Relaxed structures from a DFT study of these cases:
- MoOCl4 adsorbed on amorphous TiO2 with 4.1 OH per nm²
- the reaction MoOCl4 → MoOCl3* + Cl* on amorphous TiO2 with 4.1 OH per nm²
- the reaction O-H* + MoOCl4 → O-MoOCl3* + HCl on amorphous TiO2 with 4.1 OH per nm²

They can include metastable forms and reference structures, such as a clean host or a free molecule. Learned potentials proposed many of the starting structures, and made any amorphous part.

A slab (Cl4H6MoO76Ti36), relaxed in r2SCAN+rVV10 with the first 47 atoms held:
123
Lattice="13 0 0 -6.5 11.2583 0 0 0 30" pbc="T T F"
O 7.145 3.862 6
O -3.152 5.491 6.403
O 4.19 3.112 6.476
O 3.922 0.177 6.751
Ti 8.773 4.061 6.781
O -2.293 8.465 6.923
O 9.6 2.466 7.042
Ti 5.65 3.967 7.07
Ti -2.344 6.75 7.476
Ti 3.905 1.723 7.724
O 5.365 5.664 7.66
Ti -2.189 10.043 7.885
O -0.652 6.258 7.987
Ti 9.406 1.253 8.396
O 8.118 4.448 8.43
O 4.618 8.38 8.356
O 4.009 11.092 8.418
O 5.609 2.754 8.466
O 7.615 0.843 8.588
O 2.293 1.978 8.579
O -0.467 9.516 8.633
O -3.709 9.711 8.83
Ti 5.281 6.845 9.042
O 4.681 0.531 9.054
O -3.212 6.684 9.059
O 7.301 7.459 9.077
O 1.489 4.777 9.332
O 6.505 10.214 9.358
Ti 4.756 9.804 9.48
Ti 6.247 1.338 9.596
Ti 8.244 5.801 9.605
Ti 0.102 5.889 9.558
Ti -5.104 9.102 9.731
O 9.808 2.031 9.946
O 3.756 6.204 9.909
Ti 1.299 1.832 10.098
Ti 0.307 9.35 10.187
O 2.165 9.78 10.227
O -0.526 1.768 10.281
O 6.402 5.481 10.282
O 0.693 7.411 10.531
Ti 2.87 4.807 10.566
O -1.097 5.112 10.661
O 4.293 3.589 10.766
O 5.373 8.192 10.752
O -0.17 11.157 10.923
O 1.778 0.325 10.963
O 6.779 2.566 11.078
Ti 10.99 1.427 11.198
O 8.891 5.03 11.152
O 1.808 3.082 11.343
O -1.385 8.989 11.273
O 4.381 10.726 11.276
Ti 5.807 4.258 11.445
O -4.395 8.771 11.431
Ti -2.461 4.949 11.827
Ti 2.662 10.14 11.959
O 10.7 3.056 12.139
O 1.964 5.526 12.095
O 8.762 0.725 12.163
Ti 1.52 7.3 12.287
Ti -2.839 8.581 12.323
O 4.689 5.592 12.358
Ti 5.076 7.508 12.366
O 3.123 8.141 12.356
O 0.925 9.348 12.418
O -2.462 6.769 12.503
Ti -0.742 10.421 12.624
Ti 2.152 0.082 12.732
Ti 7.452 1.853 12.693
O -2.686 10.605 12.756
O 6.799 7.004 12.983
O 11.916 1.192 13.089
Ti 1.872 3.386 13.215
O 6.325 3.89 13.317
O 6.258 0.738 13.472
O 5.451 9.004 13.454
O 2.151 1.639 13.595
O -5.581 10.349 13.623
O -2.236 4.754 13.772
Ti -1.449 3.015 13.871
O 0.262 3.707 13.938
O 0.507 6.863 13.86
Ti 5.391 10.816 13.935
H 0.298 5.921 13.989
O -3.784 8.201 14.048
Ti 7.317 8.381 14.007
O -1.147 9.107 13.971
O 8.379 2.619 14.132
O 3.48 10.535 14.057
O 3.246 4.032 14.215
Ti 4.773 4.957 14.188
Ti -2.963 6.437 14.399
O 4.379 6.703 14.637
O 8.487 5.636 14.995
H 7.079 0.395 15.062
Ti 7.478 4.17 15.062
Ti -0.316 8.192 15.255
O 1.365 8.975 15.254
O 10.798 2.452 15.373
O -1.688 6.871 15.506
O 7.862 0.395 15.64
O 5.859 4.678 15.681
O 6.731 8.139 15.693
Ti 2.688 10.084 15.69
O 5.811 11.141 15.67
Ti 9.073 1.909 15.811
Ti 5.019 7.559 16.132
H 6.295 10.45 16.146
O 3.991 8.999 16.385
O 8.18 3.245 16.542
O 9.889 0.418 16.806
H 10.862 0.406 16.786
O -0.867 9.081 16.885
H -1.821 9.213 16.944
Cl 0.89 6.713 17.227
H 5.306 5.668 17.606
O 4.975 6.575 17.631
Cl 1.681 9.653 18.376
Cl -2.016 6.958 18.717
Mo -0.093 8.199 18.833
Cl -1.212 9.921 19.825
O 0.598 7.459 20.145

A slab (Cl4H6MoO76Ti36), relaxed in r2SCAN+rVV10 with the first 47 atoms held:
123
Lattice="13 0 0 -6.5 11.2583 0 0 0 30" pbc="T T F"
O 7.145 3.862 6
O -3.152 5.491 6.403
O 4.19 3.112 6.476
O 3.922 0.177 6.751
Ti 8.773 4.061 6.781
O -2.293 8.465 6.923
O 9.6 2.466 7.042
Ti 5.65 3.967 7.07
Ti -2.344 6.75 7.476
Ti 3.905 1.723 7.724
O 5.365 5.664 7.66
Ti -2.189 10.043 7.885
O -0.652 6.258 7.987
Ti 9.406 1.253 8.396
O 8.118 4.448 8.43
O 4.618 8.38 8.356
O 4.009 11.092 8.418
O 5.609 2.754 8.466
O 7.615 0.843 8.588
O 2.293 1.978 8.579
O -0.467 9.516 8.633
O -3.709 9.711 8.83
Ti 5.281 6.845 9.042
O 4.681 0.531 9.054
O -3.212 6.684 9.059
O 7.301 7.459 9.077
O 1.489 4.777 9.332
O 6.505 10.214 9.358
Ti 4.756 9.804 9.48
Ti 6.247 1.338 9.596
Ti 8.244 5.801 9.605
Ti 0.102 5.889 9.558
Ti -5.104 9.102 9.731
O 9.808 2.031 9.946
O 3.756 6.204 9.909
Ti 1.299 1.832 10.098
Ti 0.307 9.35 10.187
O 2.165 9.78 10.227
O -0.526 1.768 10.281
O 6.402 5.481 10.282
O 0.693 7.411 10.531
Ti 2.87 4.807 10.566
O -1.097 5.112 10.661
O 4.293 3.589 10.766
O 5.373 8.192 10.752
O -0.17 11.157 10.923
O 1.778 0.325 10.963
O 6.78 2.566 11.078
Ti 10.99 1.427 11.198
O 8.89 5.03 11.152
O 1.808 3.082 11.342
O -1.385 8.989 11.271
O 4.38 10.726 11.276
Ti 5.808 4.258 11.444
O -4.393 8.772 11.431
Ti -2.461 4.948 11.827
Ti 2.662 10.141 11.959
O 10.7 3.056 12.138
O 1.964 5.526 12.096
O 8.761 0.725 12.164
Ti 1.52 7.3 12.288
Ti -2.837 8.581 12.324
O 4.691 5.592 12.36
Ti 5.078 7.508 12.366
O 3.123 8.141 12.358
O 0.924 9.349 12.418
O -2.463 6.769 12.503
Ti -0.742 10.423 12.621
Ti 2.152 0.082 12.732
Ti 7.452 1.854 12.695
O -2.685 10.607 12.755
O 6.8 7.006 12.983
O 11.914 1.192 13.09
Ti 1.871 3.388 13.214
O 6.328 3.888 13.316
O 6.258 0.739 13.473
O 5.45 9.004 13.454
O 2.15 1.641 13.594
O -5.581 10.351 13.624
O -2.24 4.753 13.772
Ti -1.449 3.014 13.871
O 0.261 3.708 13.937
O 0.51 6.863 13.862
Ti 5.388 10.816 13.936
H 0.298 5.922 13.988
O -3.784 8.201 14.049
Ti 7.318 8.383 14.007
O -1.152 9.103 13.964
O 8.381 2.618 14.134
O 3.479 10.534 14.06
O 3.246 4.033 14.214
Ti 4.775 4.955 14.188
Ti -2.963 6.436 14.4
O 4.384 6.701 14.64
O 8.485 5.637 14.997
H 7.079 0.396 15.065
Ti 7.48 4.168 15.063
Ti -0.322 8.196 15.253
O 1.362 8.974 15.257
O 10.8 2.451 15.374
O -1.687 6.87 15.505
O 7.861 0.396 15.643
O 5.859 4.669 15.681
O 6.731 8.145 15.693
Ti 2.685 10.084 15.693
O 5.81 11.138 15.672
Ti 9.076 1.908 15.812
Ti 5.02 7.563 16.132
H 6.296 10.447 16.146
O 3.983 8.996 16.393
O 8.185 3.245 16.544
O 9.889 0.417 16.808
H 10.863 0.404 16.788
O -0.882 9.102 16.869
H -1.833 9.257 16.917
Cl 0.866 6.734 17.26
H 5.328 5.662 17.574
O 4.984 6.565 17.622
Cl 1.662 9.674 18.381
Cl -2.055 7.005 18.713
Mo -0.128 8.239 18.835
Cl -1.251 9.984 19.782
O 0.534 7.521 20.173

A slab (Cl4H6MoO76Ti36), relaxed in r2SCAN+rVV10 with the first 47 atoms held:
123
Lattice="13 0 0 -6.5 11.2583 0 0 0 30" pbc="T T F"
O 7.145 3.862 6
O -3.152 5.491 6.403
O 4.19 3.112 6.476
O 3.922 0.177 6.751
Ti 8.773 4.061 6.781
O -2.293 8.465 6.923
O 9.6 2.466 7.042
Ti 5.65 3.967 7.07
Ti -2.344 6.75 7.476
Ti 3.905 1.723 7.724
O 5.365 5.664 7.66
Ti -2.189 10.043 7.885
O -0.652 6.258 7.987
Ti 9.406 1.253 8.396
O 8.118 4.448 8.43
O 4.618 8.38 8.356
O 4.009 11.092 8.418
O 5.609 2.754 8.466
O 7.615 0.843 8.588
O 2.293 1.978 8.579
O -0.467 9.516 8.633
O -3.709 9.711 8.83
Ti 5.281 6.845 9.042
O 4.681 0.531 9.054
O -3.212 6.684 9.059
O 7.301 7.459 9.077
O 1.489 4.777 9.332
O 6.505 10.214 9.358
Ti 4.756 9.804 9.48
Ti 6.247 1.338 9.596
Ti 8.244 5.801 9.605
Ti 0.102 5.889 9.558
Ti -5.104 9.102 9.731
O 9.808 2.031 9.946
O 3.756 6.204 9.909
Ti 1.299 1.832 10.098
Ti 0.307 9.35 10.187
O 2.165 9.78 10.227
O -0.526 1.768 10.281
O 6.402 5.481 10.282
O 0.693 7.411 10.531
Ti 2.87 4.807 10.566
O -1.097 5.112 10.661
O 4.293 3.589 10.766
O 5.373 8.192 10.752
O -0.17 11.157 10.923
O 1.778 0.325 10.963
O 6.793 2.575 11.063
Ti 10.987 1.419 11.199
O 8.9 5.039 11.155
O 1.808 3.083 11.344
O -1.377 8.985 11.269
O 4.388 10.716 11.276
Ti 5.808 4.258 11.444
O -4.379 8.766 11.429
Ti -2.454 4.945 11.834
Ti 2.662 10.138 11.959
O 10.709 3.053 12.14
O 1.948 5.53 12.1
O 8.789 0.734 12.159
Ti 1.509 7.301 12.299
Ti -2.826 8.575 12.33
O 4.68 5.583 12.36
Ti 5.074 7.498 12.362
O 3.117 8.134 12.351
O 0.93 9.373 12.445
O -2.429 6.761 12.524
Ti -0.752 10.457 12.601
Ti 2.136 0.063 12.733
Ti 7.486 1.88 12.677
O -2.693 10.619 12.721
O 6.799 6.983 12.975
O 11.887 1.172 13.097
Ti 1.859 3.371 13.217
O 6.339 3.892 13.312
O 6.271 0.777 13.415
O 5.443 8.961 13.483
O 2.119 1.621 13.588
O -5.608 10.327 13.624
O -2.241 4.738 13.784
Ti -1.46 2.992 13.884
O 0.247 3.675 13.949
O 0.521 6.949 13.906
O -1.189 9.137 13.933
Ti 5.399 10.789 13.94
H 0.294 6.015 14.046
O -3.78 8.165 14.049
Ti 7.311 8.34 14.027
O 3.467 10.472 14.045
O 8.405 2.642 14.129
O 3.246 4.003 14.205
Ti 4.765 4.945 14.189
Ti -2.935 6.423 14.418
O 4.339 6.677 14.648
O 8.517 5.628 15.005
H 7.034 0.43 15.066
Ti 7.482 4.172 15.058
Ti -0.448 8.291 15.287
O 10.791 2.431 15.399
O -1.622 6.812 15.542
O 7.872 0.399 15.557
O 1.235 8.971 15.553
O 5.864 4.678 15.673
O 6.708 8.021 15.685
Ti 2.666 10.068 15.669
O 5.805 11.14 15.662
Ti 9.064 1.903 15.808
Cl 4.637 0.724 15.928
Ti 4.981 7.548 16.135
H 6.627 10.859 16.095
O 3.914 8.975 16.407
O 8.163 3.229 16.541
O 9.825 0.344 16.812
O -1.291 9.062 16.839
H 10.796 0.304 16.867
Cl -4.179 10.075 17.014
H -1.831 8.353 17.215
H 5.292 5.647 17.582
O 4.906 6.533 17.609
Mo -2.169 10.907 17.959
Cl 0.028 11.248 18.492
O 3.667 0.918 18.789
Cl -2.404 9.291 19.587

A slab (Cl4H6MoO76Ti36), relaxed in r2SCAN+rVV10 with the first 47 atoms held:
123
Lattice="13 0 0 -6.5 11.2583 0 0 0 30" pbc="T T F"
O 7.145 3.862 6
O -3.152 5.491 6.403
O 4.19 3.112 6.476
O 3.922 0.177 6.751
Ti 8.773 4.061 6.781
O -2.293 8.465 6.923
O 9.6 2.466 7.042
Ti 5.65 3.967 7.07
Ti -2.344 6.75 7.476
Ti 3.905 1.723 7.724
O 5.365 5.664 7.66
Ti -2.189 10.043 7.885
O -0.652 6.258 7.987
Ti 9.406 1.253 8.396
O 8.118 4.448 8.43
O 4.618 8.38 8.356
O 4.009 11.092 8.418
O 5.609 2.754 8.466
O 7.615 0.843 8.588
O 2.293 1.978 8.579
O -0.467 9.516 8.633
O -3.709 9.711 8.83
Ti 5.281 6.845 9.042
O 4.681 0.531 9.054
O -3.212 6.684 9.059
O 7.301 7.459 9.077
O 1.489 4.777 9.332
O 6.505 10.214 9.358
Ti 4.756 9.804 9.48
Ti 6.247 1.338 9.596
Ti 8.244 5.801 9.605
Ti 0.102 5.889 9.558
Ti -5.104 9.102 9.731
O 9.808 2.031 9.946
O 3.756 6.204 9.909
Ti 1.299 1.832 10.098
Ti 0.307 9.35 10.187
O 2.165 9.78 10.227
O -0.526 1.768 10.281
O 6.402 5.481 10.282
O 0.693 7.411 10.531
Ti 2.87 4.807 10.566
O -1.097 5.112 10.661
O 4.293 3.589 10.766
O 5.373 8.192 10.752
O -0.17 11.157 10.923
O 1.778 0.325 10.963
O 6.776 2.568 11.077
O 8.902 5.029 11.149
Ti 10.99 1.419 11.195
O -1.388 8.977 11.25
O 1.808 3.082 11.341
O 4.382 10.721 11.272
O -4.387 8.759 11.437
Ti 5.807 4.261 11.451
Ti -2.456 4.941 11.835
Ti 2.66 10.126 11.962
O 10.702 3.048 12.145
O 1.96 5.515 12.099
O 8.76 0.716 12.161
Ti 1.499 7.293 12.303
Ti -2.813 8.572 12.325
O 4.693 5.585 12.402
Ti 5.077 7.499 12.35
O 3.119 8.117 12.382
O 0.927 9.353 12.426
O -2.451 6.751 12.527
Ti -0.754 10.433 12.616
Ti 2.157 0.106 12.728
Ti 7.452 1.844 12.689
O -2.693 10.629 12.704
O 6.811 7.003 12.946
O 11.906 1.176 13.087
Ti 1.873 3.411 13.213
O 6.353 3.881 13.316
O 5.451 8.992 13.424
O 6.254 0.74 13.473
O 2.173 1.665 13.589
O -5.588 10.363 13.603
O -2.245 4.729 13.795
Ti -1.456 2.99 13.88
O 0.253 3.68 13.936
O 0.478 6.886 13.853
Ti 7.344 8.391 13.939
O -1.21 9.117 13.9
Ti 5.396 10.794 13.921
H 0.237 5.952 13.969
O 3.465 10.478 14.029
O -3.776 8.176 14.055
O 8.387 2.568 14.151
O 3.243 4.067 14.226
Ti 4.807 4.922 14.224
Ti -2.959 6.416 14.423
O 4.533 6.652 14.805
H 7.066 0.368 15.05
O 8.478 5.598 14.979
Ti 7.515 4.098 15.079
Ti -0.441 8.281 15.297
O 10.806 2.368 15.377
O 1.322 8.877 15.376
O -1.662 6.834 15.538
O 7.853 0.331 15.62
O 6.763 8.197 15.637
Ti 2.666 10.014 15.637
O 5.86 4.464 15.714
O 5.78 11.072 15.667
Ti 9.091 1.83 15.825
H 6.342 10.434 16.133
Ti 5.131 7.619 16.231
O 3.894 8.899 16.408
O 8.243 3.188 16.559
O 9.829 0.288 16.832
O -0.99 9.161 16.776
H 10.799 0.251 16.89
H 5.491 5.428 17.121
H -1.797 8.976 17.265
O 5.296 6.294 17.551
Cl 8.281 6.572 18.162
Cl 6.088 8.889 18.615
Mo 6.404 6.688 19.52
Cl 6.375 4.419 19.689
Cl 4.267 6.865 20.332
O 7.204 7.129 20.902

A slab (Cl4H6MoO76Ti36), relaxed in r2SCAN+rVV10 with the first 47 atoms held:
123
Lattice="13 0 0 -6.5 11.2583 0 0 0 30" pbc="T T F"
O 7.145 3.862 6
O -3.152 5.491 6.403
O 4.19 3.112 6.476
O 3.922 0.177 6.751
Ti 8.773 4.061 6.781
O -2.293 8.465 6.923
O 9.6 2.466 7.042
Ti 5.65 3.967 7.07
Ti -2.344 6.75 7.476
Ti 3.905 1.723 7.724
O 5.365 5.664 7.66
Ti -2.189 10.043 7.885
O -0.652 6.258 7.987
Ti 9.406 1.253 8.396
O 8.118 4.448 8.43
O 4.618 8.38 8.356
O 4.009 11.092 8.418
O 5.609 2.754 8.466
O 7.615 0.843 8.588
O 2.293 1.978 8.579
O -0.467 9.516 8.633
O -3.709 9.711 8.83
Ti 5.281 6.845 9.042
O 4.681 0.531 9.054
O -3.212 6.684 9.059
O 7.301 7.459 9.077
O 1.489 4.777 9.332
O 6.505 10.214 9.358
Ti 4.756 9.804 9.48
Ti 6.247 1.338 9.596
Ti 8.244 5.801 9.605
Ti 0.102 5.889 9.558
Ti -5.104 9.102 9.731
O 9.808 2.031 9.946
O 3.756 6.204 9.909
Ti 1.299 1.832 10.098
Ti 0.307 9.35 10.187
O 2.165 9.78 10.227
O -0.526 1.768 10.281
O 6.402 5.481 10.282
O 0.693 7.411 10.531
Ti 2.87 4.807 10.566
O -1.097 5.112 10.661
O 4.293 3.589 10.766
O 5.373 8.192 10.752
O -0.17 11.157 10.923
O 1.778 0.325 10.963
O 6.781 2.568 11.074
Ti 10.988 1.426 11.201
O 8.9 5.04 11.155
O -1.395 8.993 11.247
O 1.811 3.076 11.344
O 4.394 10.721 11.289
Ti 5.809 4.257 11.447
O -4.388 8.759 11.43
Ti -2.454 4.955 11.837
Ti 2.657 10.122 11.96
O 10.693 3.062 12.146
O 1.957 5.51 12.103
O 8.77 0.721 12.157
Ti 1.5 7.29 12.302
Ti -2.823 8.58 12.327
O 4.678 5.573 12.375
Ti 5.065 7.487 12.353
O 3.116 8.125 12.358
O 0.926 9.362 12.431
O -2.445 6.768 12.524
Ti -0.762 10.439 12.605
Ti 2.135 0.095 12.734
Ti 7.463 1.848 12.682
O -2.705 10.638 12.719
O 6.796 6.972 12.968
O 11.899 1.196 13.079
Ti 1.866 3.402 13.209
O 6.343 3.887 13.319
O 6.263 0.741 13.464
O 5.432 8.945 13.47
O 2.13 1.649 13.616
O -5.63 10.34 13.569
O -2.213 4.758 13.791
Ti -1.456 3.003 13.879
O 0.257 3.688 13.946
O 0.493 6.913 13.855
O -1.21 9.11 13.884
Ti 5.381 10.784 13.873
H 0.257 5.981 13.993
Ti 7.314 8.353 13.982
O 3.462 10.472 14.021
O 8.392 2.599 14.13
O -3.785 8.181 14.056
O 3.254 4.006 14.225
Ti 4.782 4.944 14.204
Ti -2.926 6.443 14.43
O 4.375 6.668 14.686
H 7.086 0.363 15.004
O 8.535 5.61 15.008
Ti 7.503 4.152 15.055
Ti -0.445 8.342 15.313
O 10.787 2.426 15.386
O 1.335 8.875 15.449
O 7.863 0.345 15.592
O -1.643 6.883 15.559
Ti 2.679 10.032 15.648
O 5.756 11.096 15.609
O 5.891 4.658 15.687
O 6.756 8.081 15.666
Ti 9.07 1.866 15.804
H 6.621 10.869 15.989
Ti 5.04 7.586 16.136
Cl 4.874 1.564 16.288
O 3.945 8.976 16.432
Cl -4.101 10.896 16.434
O 8.178 3.198 16.539
O -1.034 9.353 16.693
O 9.834 0.33 16.812
H 10.805 0.284 16.85
H -1.969 9.482 16.891
Cl 0.671 2.178 17.111
Mo 2.895 1.761 17.362
Cl 3.212 4 17.54
H 5.499 5.722 17.552
O 5.062 6.583 17.629
O 3.141 1.288 18.922

A slab (Cl3H5MoO76Ti36), relaxed in r2SCAN+rVV10 with the first 47 atoms held:
121
Lattice="13 0 0 -6.5 11.2583 0 0 0 30" pbc="T T F"
O 7.145 3.862 6
O -3.152 5.491 6.403
O 4.19 3.112 6.476
O 3.922 0.177 6.751
Ti 8.773 4.061 6.781
O -2.293 8.465 6.923
O 9.6 2.466 7.042
Ti 5.65 3.967 7.07
Ti -2.344 6.75 7.476
Ti 3.905 1.723 7.724
O 5.365 5.664 7.66
Ti -2.189 10.043 7.885
O -0.652 6.258 7.987
Ti 9.406 1.253 8.396
O 8.118 4.448 8.43
O 4.618 8.38 8.356
O 4.009 11.092 8.418
O 5.609 2.754 8.466
O 7.615 0.843 8.588
O 2.293 1.978 8.579
O -0.467 9.516 8.633
O -3.709 9.711 8.83
Ti 5.281 6.845 9.042
O 4.681 0.531 9.054
O -3.212 6.684 9.059
O 7.301 7.459 9.077
O 1.489 4.777 9.332
O 6.505 10.214 9.358
Ti 4.756 9.804 9.48
Ti 6.247 1.338 9.596
Ti 8.244 5.801 9.605
Ti 0.102 5.889 9.558
Ti -5.104 9.102 9.731
O 9.808 2.031 9.946
O 3.756 6.204 9.909
Ti 1.299 1.832 10.098
Ti 0.307 9.35 10.187
O 2.165 9.78 10.227
O -0.526 1.768 10.281
O 6.402 5.481 10.282
O 0.693 7.411 10.531
Ti 2.87 4.807 10.566
O -1.097 5.112 10.661
O 4.293 3.589 10.766
O 5.373 8.192 10.752
O -0.17 11.157 10.923
O 1.778 0.325 10.963
O 6.778 2.564 11.078
Ti 10.99 1.43 11.201
O 8.892 5.033 11.153
O 1.808 3.082 11.343
O -1.39 8.99 11.261
O 4.378 10.727 11.279
Ti 5.807 4.258 11.443
O -4.393 8.778 11.43
Ti -2.461 4.952 11.83
Ti 2.661 10.145 11.959
O 10.698 3.06 12.141
O 1.963 5.531 12.093
O 8.758 0.726 12.16
Ti 1.522 7.303 12.281
Ti -2.836 8.581 12.324
O 4.689 5.59 12.358
Ti 5.078 7.506 12.366
O 3.12 8.142 12.353
O 0.92 9.343 12.407
O -2.462 6.769 12.508
Ti -0.743 10.417 12.619
Ti 2.149 0.073 12.732
Ti 7.448 1.851 12.695
O -2.682 10.605 12.76
O 6.797 7.009 12.979
O 11.911 1.196 13.091
Ti 1.868 3.377 13.215
O 6.325 3.885 13.315
O 6.262 0.728 13.475
O 5.439 9.004 13.456
O 2.14 1.632 13.595
O -5.589 10.348 13.621
O -2.239 4.759 13.779
Ti -1.45 3.017 13.873
O 0.26 3.716 13.936
O 0.503 6.84 13.864
O -1.157 9.062 13.938
Ti 5.374 10.816 13.939
H 0.31 5.894 13.995
O -3.796 8.196 14.042
Ti 7.309 8.386 14.01
O 8.375 2.612 14.135
O 3.472 10.549 14.068
O 3.244 4.024 14.208
Ti 4.771 4.949 14.186
Ti -2.977 6.441 14.404
O 4.379 6.694 14.634
O 8.473 5.638 14.987
H 7.077 0.409 15.063
Ti 7.474 4.164 15.062
Ti -0.314 8.138 15.211
O 1.33 9.018 15.187
O 10.798 2.455 15.374
O -1.712 6.889 15.529
O 7.84 0.407 15.667
O 5.853 4.662 15.68
O 6.717 8.14 15.693
Ti 2.668 10.085 15.705
O 5.805 11.137 15.672
Ti 9.074 1.909 15.815
Ti 5.008 7.556 16.13
H 6.322 10.467 16.142
O 3.958 8.98 16.383
O 8.186 3.251 16.544
O 9.888 0.424 16.807
H 10.862 0.407 16.782
O -0.84 9.158 16.875
Cl 0.789 6.89 17.276
H 5.325 5.657 17.571
O 4.98 6.559 17.621
O 1.714 9.716 17.855
Mo 0.205 9.1 18.289
Cl -0.735 10.854 19.373
Cl 0.193 7.861 20.207

A slab (Cl4H6MoO76Ti36), relaxed in r2SCAN+rVV10 with the first 47 atoms held:
123
Lattice="13 0 0 -6.5 11.2583 0 0 0 30" pbc="T T F"
O 7.145 3.862 6
O -3.152 5.491 6.403
O 4.19 3.112 6.476
O 3.922 0.177 6.751
Ti 8.773 4.061 6.781
O -2.293 8.465 6.923
O 9.6 2.466 7.042
Ti 5.65 3.967 7.07
Ti -2.344 6.75 7.475
Ti 3.905 1.723 7.724
O 5.365 5.664 7.66
Ti -2.189 10.043 7.885
O -0.652 6.258 7.987
Ti 9.406 1.253 8.396
O 8.118 4.448 8.43
O 4.618 8.38 8.356
O 4.009 11.092 8.418
O 5.609 2.754 8.466
O 7.615 0.843 8.588
O 2.293 1.978 8.579
O -0.467 9.516 8.633
O -3.709 9.711 8.83
Ti 5.281 6.845 9.042
O 4.681 0.531 9.054
O -3.212 6.684 9.059
O 7.301 7.459 9.077
O 1.489 4.777 9.332
O 6.505 10.214 9.357
Ti 4.756 9.804 9.48
Ti 6.247 1.338 9.596
Ti 8.244 5.801 9.605
Ti 0.101 5.889 9.558
Ti -5.105 9.102 9.731
O 9.809 2.031 9.945
O 3.756 6.204 9.909
Ti 1.299 1.832 10.098
Ti 0.307 9.35 10.187
O 2.165 9.78 10.227
O -0.526 1.768 10.281
O 6.402 5.481 10.282
O 0.693 7.411 10.531
Ti 2.87 4.807 10.566
O -1.097 5.112 10.661
O 4.293 3.589 10.766
O 5.373 8.192 10.752
O -0.17 11.157 10.923
O 1.778 0.325 10.963
O 6.778 2.564 11.072
Ti 10.99 1.427 11.202
O 8.903 5.042 11.156
O -1.382 8.977 11.245
O 1.807 3.084 11.339
O 4.387 10.723 11.284
Ti 5.809 4.256 11.444
O -4.374 8.758 11.422
Ti -2.452 4.949 11.839
Ti 2.656 10.141 11.958
O 10.696 3.059 12.15
O 1.956 5.521 12.102
O 8.757 0.729 12.161
Ti 1.512 7.297 12.293
Ti -2.816 8.57 12.32
O 4.69 5.574 12.374
Ti 5.071 7.493 12.36
O 3.117 8.132 12.353
O 0.926 9.367 12.438
O -2.429 6.756 12.535
Ti -0.757 10.447 12.597
Ti 2.139 0.064 12.726
Ti 7.448 1.861 12.695
O -2.689 10.619 12.7
O 6.802 6.984 12.965
O 11.885 1.186 13.088
Ti 1.858 3.381 13.212
O 6.356 3.87 13.31
O 6.257 0.742 13.474
O 5.415 8.936 13.506
O -5.648 10.32 13.546
O 2.107 1.626 13.57
O -2.231 4.748 13.8
Ti -1.463 2.995 13.89
O 0.248 3.678 13.95
O 0.521 6.93 13.882
O -1.209 9.095 13.883
Ti 5.395 10.787 13.905
H 0.291 5.996 14.02
O -3.788 8.157 14.042
Ti 7.307 8.345 14.011
O 3.457 10.487 14.031
O 8.384 2.583 14.154
O 3.253 3.993 14.205
Ti 4.776 4.927 14.2
Ti -2.938 6.436 14.433
O 4.359 6.648 14.68
H 7.071 0.395 15.042
O 8.524 5.612 15.005
Ti 7.499 4.145 15.068
Ti -0.448 8.288 15.263
O 10.782 2.416 15.397
O 1.29 8.908 15.498
O 7.833 0.349 15.647
O -1.612 6.867 15.551
O 5.824 11.127 15.623
O 5.88 4.631 15.681
O 6.738 8.025 15.679
Ti 2.682 10.037 15.651
Ti 9.067 1.867 15.826
H -6.289 10.957 15.983
Ti 5.016 7.551 16.14
Cl -3.814 10.793 16.066
O 3.939 8.972 16.407
O 8.19 3.212 16.555
O -1.066 9.37 16.723
O 9.839 0.314 16.813
H 10.809 0.275 16.874
H -0.379 10.018 16.934
H 5.354 5.656 17.597
O 4.974 6.544 17.62
Cl -3.643 8.024 17.718
Cl 4.994 0.784 17.912
Mo -2.8 10.112 18.103
O -3.993 10.717 19.081
Cl -1.4 9.337 19.74
